Relaxed structures from a DFT study of one V atom on free-standing graphene with a trivacancy

They can include metastable forms and reference structures, such as a clean host or a free molecule. Learned potentials proposed many of the starting structures, and made any amorphous part.

A slab (C69V, net moment 1 μB), relaxed in r2SCAN+rVV10:
70
Lattice="14.7285 0 0 -7.3642 12.7552 0 0 0 14" pbc="T T F"
C 2.409 0.127 0.02
C 4.887 0.146 0.023
C 7.363 0.145 0.025
C 9.84 0.146 0.026
C 12.32 0.128 0.03
C -0.002 1.544 0.021
C 2.43 1.535 0.02
C 12.295 1.536 0.026
C 4.897 1.557 0.022
C 7.363 1.563 0.025
C 9.829 1.557 0.026
C -1.205 2.271 0.023
C 1.201 2.269 0.02
C 3.666 2.255 0.021
C 6.133 2.269 0.023
C 8.593 2.269 0.025
C 11.059 2.255 0.025
C -1.224 3.688 0.021
C 1.221 3.688 0.019
C 3.674 3.681 0.019
C 6.135 3.684 0.021
C 8.591 3.685 0.024
C 11.052 3.681 0.024
C -2.455 4.397 0.022
C -0.002 4.399 0.019
C 2.451 4.396 0.017
C 4.902 4.392 0.019
C 7.363 4.395 0.022
C 9.824 4.393 0.023
C -2.457 5.813 0.021
C -0.001 5.819 0.017
C 2.454 5.812 0.016
C 4.905 5.813 0.017
C 7.363 5.817 0.021
C 9.82 5.813 0.023
C -3.683 6.522 0.022
C -1.228 6.525 0.019
C 1.225 6.525 0.016
C 3.68 6.521 0.016
C 6.136 6.526 0.018
C 8.59 6.527 0.023
C -3.681 7.942 0.024
C -1.227 7.942 0.02
C 1.225 7.942 0.017
C 3.678 7.941 0.016
C 6.135 7.949 0.018
C 8.591 7.95 0.024
C -4.906 8.652 0.026
C -2.456 8.651 0.023
C -0.002 8.651 0.019
C 2.453 8.65 0.017
C 4.903 8.651 0.017
C 7.363 8.654 0.022
C -4.898 10.073 0.029
C -2.457 10.068 0.024
C -0.001 10.072 0.021
C 2.455 10.069 0.019
C 4.895 10.072 0.016
C 7.363 10.106 0.023
C -6.106 10.772 0.033
C -3.678 10.772 0.026
C -1.228 10.779 0.023
C 1.225 10.779 0.022
C 3.675 10.772 0.02
C 6.103 10.769 0.015
C -3.731 12.197 0.023
C -1.237 12.194 0.024
C 1.236 12.194 0.024
C 3.73 12.198 0.026
V 7.358 12.245 0.025

A slab (C69V, net moment 3 μB), relaxed in r2SCAN+rVV10:
70
Lattice="14.7285 0 0 -7.3642 12.7552 0 0 0 14" pbc="T T F"
C 2.408 0.125 7.02
C 4.887 0.144 7.011
C 7.363 0.143 7.006
C 9.84 0.144 7.006
C 12.32 0.126 7.004
C -0.003 1.542 7.007
C 2.43 1.533 7.01
C 12.295 1.534 7
C 4.897 1.555 7.002
C 7.363 1.561 6.995
C 9.828 1.555 6.995
C -1.205 2.269 7.001
C 1.201 2.267 7.006
C 3.666 2.252 7.001
C 6.133 2.267 6.992
C 8.593 2.267 6.989
C 11.059 2.253 6.993
C -1.225 3.686 6.996
C 1.221 3.685 7.001
C 3.673 3.679 6.994
C 6.134 3.682 6.984
C 8.591 3.683 6.98
C 11.052 3.679 6.986
C -2.455 4.395 6.99
C -0.002 4.397 6.998
C 2.451 4.394 6.997
C 4.901 4.39 6.987
C 7.363 4.393 6.978
C 9.824 4.391 6.98
C -2.457 5.811 6.99
C -0.001 5.817 6.998
C 2.454 5.81 6.997
C 4.905 5.811 6.987
C 7.363 5.815 6.978
C 9.82 5.811 6.979
C -3.683 6.52 6.986
C -1.228 6.523 6.997
C 1.225 6.523 7.001
C 3.68 6.519 6.995
C 6.136 6.524 6.986
C 8.59 6.525 6.98
C -3.682 7.94 6.994
C -1.228 7.94 7.002
C 1.225 7.94 7.007
C 3.678 7.939 7.004
C 6.135 7.947 6.996
C 8.591 7.948 6.988
C -4.906 8.65 6.994
C -2.456 8.648 7.002
C -0.001 8.648 7.009
C 2.453 8.648 7.01
C 4.903 8.649 7.006
C 7.363 8.652 6.996
C -4.898 10.071 7.001
C -2.457 10.066 7.009
C -0.001 10.07 7.013
C 2.455 10.067 7.015
C 4.895 10.07 7.018
C 7.363 10.104 7.006
C -6.106 10.77 6.998
C -3.678 10.77 7.01
C -1.228 10.777 7.013
C 1.225 10.777 7.014
C 3.675 10.77 7.017
C 6.103 10.767 7.022
C -3.732 12.195 7.016
C -1.238 12.192 7.011
C 1.235 12.192 7.01
C 3.73 12.196 7.011
V 7.358 12.243 7.015

A slab (C69V, net moment 3 μB), relaxed in r2SCAN+rVV10:
70
Lattice="14.7285 0 0 -7.3642 12.7552 0 0 0 14" pbc="T T F"
C -6.127 10.768 6.84
C 12.317 0.13 6.906
C 12.285 1.538 6.947
C -3.693 6.522 6.945
C -3.692 7.943 6.934
C 8.581 7.946 6.945
C -4.917 8.652 6.918
C -2.467 8.653 6.945
C -4.914 10.073 6.886
C -3.693 10.774 6.946
C 4.875 0.146 7.021
C 7.354 0.145 6.998
C 9.833 0.146 6.977
C -0.012 1.546 7
C 2.422 1.537 7.05
C 4.888 1.557 7.03
C 7.354 1.563 6.997
C 9.82 1.557 6.965
C -1.214 2.272 6.971
C 1.192 2.271 7.026
C 3.657 2.256 7.034
C 6.124 2.268 7.015
C 8.584 2.268 6.978
C 11.05 2.256 6.96
C -1.233 3.69 6.976
C 1.212 3.689 7.017
C 3.664 3.681 7.033
C 6.125 3.683 7.015
C 8.582 3.684 6.976
C 11.043 3.682 6.959
C -2.464 4.398 6.962
C -0.011 4.401 6.996
C 2.442 4.397 7.029
C 4.892 4.392 7.029
C 7.354 4.393 6.995
C 9.815 4.392 6.961
C -2.466 5.814 6.957
C -0.01 5.821 6.995
C 2.445 5.813 7.032
C 4.896 5.812 7.038
C 7.354 5.815 6.995
C 9.811 5.812 6.952
C -1.237 6.527 6.972
C 1.216 6.527 7.017
C 3.671 6.522 7.045
C 6.127 6.524 7.03
C 8.581 6.524 6.961
C -1.237 7.944 6.969
C 1.217 7.944 7.021
C 6.127 7.945 7.048
C 7.354 8.648 6.998
C -0.01 8.653 6.995
C 2.446 8.652 7.048
C -2.47 10.071 6.958
C -0.01 10.074 6.997
C 2.449 10.071 7.037
C 7.354 10.096 7.001
C -1.239 10.78 6.988
C 1.218 10.78 7.007
C -3.746 12.199 7.025
C -1.248 12.195 7
C 1.228 12.195 6.996
C 3.726 12.2 6.974
V 7.349 12.247 6.999
C 2.392 0.129 7.092
C 3.671 7.942 7.059
C 4.896 8.651 7.077
C 4.892 10.072 7.112
C 3.673 10.775 7.051
C 6.105 10.766 7.16

A slab (C69), relaxed in r2SCAN+rVV10:
69
Lattice="14.7285 0 0 -7.3642 12.7552 0 0 0 14" pbc="T T F"
C 4.898 0.122 7.015
C 7.354 0.131 6.999
C 9.81 0.121 6.984
C 2.393 1.383 7.011
C 12.315 1.384 6.989
C 4.893 1.532 7.012
C 9.815 1.532 6.986
C -0.01 1.61 7
C 7.354 1.557 6.999
C -1.236 2.198 6.995
C 1.215 2.198 7.006
C 3.637 2.176 7.012
C 11.071 2.175 6.988
C 6.125 2.265 7.006
C 8.583 2.265 6.992
C -1.246 3.639 6.997
C 1.225 3.639 7.004
C 3.662 3.634 7.007
C 11.046 3.634 6.992
C 6.129 3.69 7.003
C 8.579 3.69 6.994
C -0.01 4.34 7.001
C -2.471 4.363 6.996
C 2.45 4.364 7.004
C 4.892 4.386 7.004
C 7.354 4.418 6.998
C 9.815 4.386 6.994
C -2.478 5.792 7.001
C -0.01 5.769 7.001
C 2.457 5.792 6.999
C 4.912 5.835 6.999
C 9.796 5.834 6.999
C 7.354 5.862 6.999
C -3.704 6.531 7.003
C -1.237 6.484 7.003
C 1.216 6.484 6.998
C 3.683 6.531 6.996
C 6.141 6.593 6.998
C 8.567 6.593 7
C -1.236 7.905 7.006
C 1.215 7.905 6.995
C -3.708 7.962 7.009
C 3.687 7.962 6.991
C 6.155 8.064 6.996
C 8.552 8.064 7.002
C -2.46 8.623 7.011
C -0.011 8.615 7.001
C 2.439 8.623 6.99
C -4.933 8.722 7.008
C 4.912 8.722 6.991
C 7.354 8.876 6.999
C -2.442 10.038 7.014
C -0.01 10.042 7
C 2.421 10.038 6.986
C -4.915 10.155 7.012
C 4.894 10.155 6.988
C 7.354 10.495 7
C -3.636 10.745 7.016
C 3.615 10.745 6.984
C -1.222 10.755 7.009
C 1.201 10.754 6.991
C -5.998 11.092 7.007
C 5.977 11.092 6.993
C -3.685 12.148 7.017
C 3.664 12.148 6.983
C -1.233 12.171 7.009
C 1.212 12.171 6.99
C -4.983 12.677 7.012
C 4.961 12.677 6.988
